Relaxed surfaces of Ni2SiBe3 (R3m)

Miller indices refer to the conventional cell with roughly a = 4.2 Å, c = 10.5 Å. A slab's termination, or an adsorbate's site, needn't be the most stable one. Unless it was free, the lattice is the bulk crystal's, which may come from another functional.

A (0001) slab (12 Be, 8 Ni and 4 Si atoms), relaxed in r2SCAN with the first 8 atoms held:
24
Lattice="4.2333 0 0 -2.1167 3.6662 0 0 0 26.6007" pbc="T T F"
Ni 0 0 10.849
Ni 2.117 1.222 11.425
Be 0 1.217 12.612
Be -1.063 3.058 12.612
Be 1.063 3.058 12.612
Si 2.117 1.222 13.989
Ni 0 2.444 14.348
Ni 0 0 14.924
Si 0 0 7.12
Ni 2.117 1.222 7.259
Ni 0 2.444 8.048
Be 1.063 0.614 9.094
Be 3.171 0.614 9.094
Be 2.117 2.439 9.094
Si 0 2.444 10.489
Be -1.053 1.836 16.11
Be 1.053 1.836 16.11
Be 0 3.66 16.11
Si 0 0 17.494
Ni 2.117 1.222 17.857
Ni 0 2.444 18.384
Be 1.024 0.591 19.585
Be 3.209 0.591 19.585
Be 2.117 2.484 19.585

A (10-11) slab (15 Be, 10 Ni and 5 Si atoms), relaxed in r2SCAN with the first 13 atoms held:
30
Lattice="4.2333 0 0 -2.1167 3.7066 0 0 0 30.0137" pbc="T T F"
Ni 2.117 1.299 11.296
Ni 0 1.158 12.64
Be -1.054 3.023 12.633
Be 1.054 3.023 12.633
Si 2.117 1.222 13.912
Be 2.117 3.63 14.371
Ni 0 2.508 14.758
Be 1.054 0.526 16.094
Be 3.18 0.526 16.094
Ni 2.117 2.367 16.101
Si 0 2.43 17.374
Be 2.117 1.133 17.832
Ni 0 0.01 18.219
Si -0.001 2.504 7.189
Be 2.116 1.2 7.318
Ni 2.116 3.673 7.768
Be 1.068 1.802 9.138
Be 3.164 1.802 9.138
Ni -0.001 3.66 9.212
Si 0 0.011 10.476
Be 0 2.401 10.91
Ni 0 3.56 19.55
Be 1.064 1.741 19.567
Be 3.174 1.739 19.565
Si 2.118 3.647 20.817
Ni 2.124 1.23 21.532
Be 0.002 2.434 21.469
Ni 0.009 0.931 23.007
Be 2.127 2.479 23.218
Be 2.128 0.019 23.398

A (11-20) slab (15 Be, 10 Ni and 5 Si atoms), relaxed in r2SCAN:
30
Lattice="4.2684 0 0 0.0697 6.0112 0 0 0 24.5543" pbc="T T F"
Be 4.177 2.511 7.133
Be 1.159 0.826 7.862
Ni 3.29 0.702 7.989
Ni 2.159 2.918 8.17
Si 4.289 4.552 8.154
Be 2.158 5.204 8.983
Be 0.041 2.17 9.138
Si 2.195 1.462 10.143
Be 3.193 3.713 10.149
Ni 0.104 0.061 10.188
Ni 1.052 3.75 10.199
Be 4.27 2.217 11.231
Be 2.188 5.25 11.185
Be 1.06 0.733 12.277
Ni 3.18 0.706 12.277
Ni 2.234 3.032 12.277
Si 0.067 4.513 12.277
Be 4.27 2.217 13.323
Be 2.188 5.25 13.369
Ni 0.104 0.061 14.366
Si 2.195 1.462 14.412
Ni 1.052 3.75 14.356
Be 3.193 3.713 14.405
Be 0.041 2.17 15.417
Be 2.158 5.204 15.571
Ni 2.159 2.918 16.385
Si 4.289 4.552 16.4
Ni 3.29 0.702 16.565
Be 1.159 0.826 16.693
Be 4.177 2.511 17.421

A (10-14) slab (15 Be, 10 Ni and 5 Si atoms), relaxed in r2SCAN with the first 12 atoms held:
30
Lattice="4.2333 0 0 0 6.0117 0 0 0 23.5786" pbc="T T F"
Si 0 1.499 10.136
Ni 2.117 3.037 10.086
Be 1.054 5.216 10.186
Be 3.18 5.216 10.186
Be 2.117 0.702 11.258
Ni 0 3.695 11.266
Ni 0 0.006 12.22
Be 1.063 2.186 12.321
Be 3.17 2.186 12.321
Si 2.117 4.48 12.27
Ni 2.117 0.664 13.4
Be 0 3.683 13.392
Be 2.117 0.38 7.111
Ni 0 3.942 7.09
Be 1.046 2.175 7.903
Be 3.188 2.175 7.903
Ni 0 0.075 8.134
Si 2.117 4.406 8.064
Be 0 3.683 9.125
Ni 2.117 0.76 9.169
Ni 2.117 3.011 14.237
Si 0 1.435 14.343
Be 1.067 5.147 14.401
Be 3.166 5.147 14.401
Ni 0 3.678 15.562
Be 2.117 0.466 15.711
Ni 0 0.072 16.205
Si 2.117 4.202 16.332
Be 1.065 2.091 16.448
Be 3.168 2.091 16.448
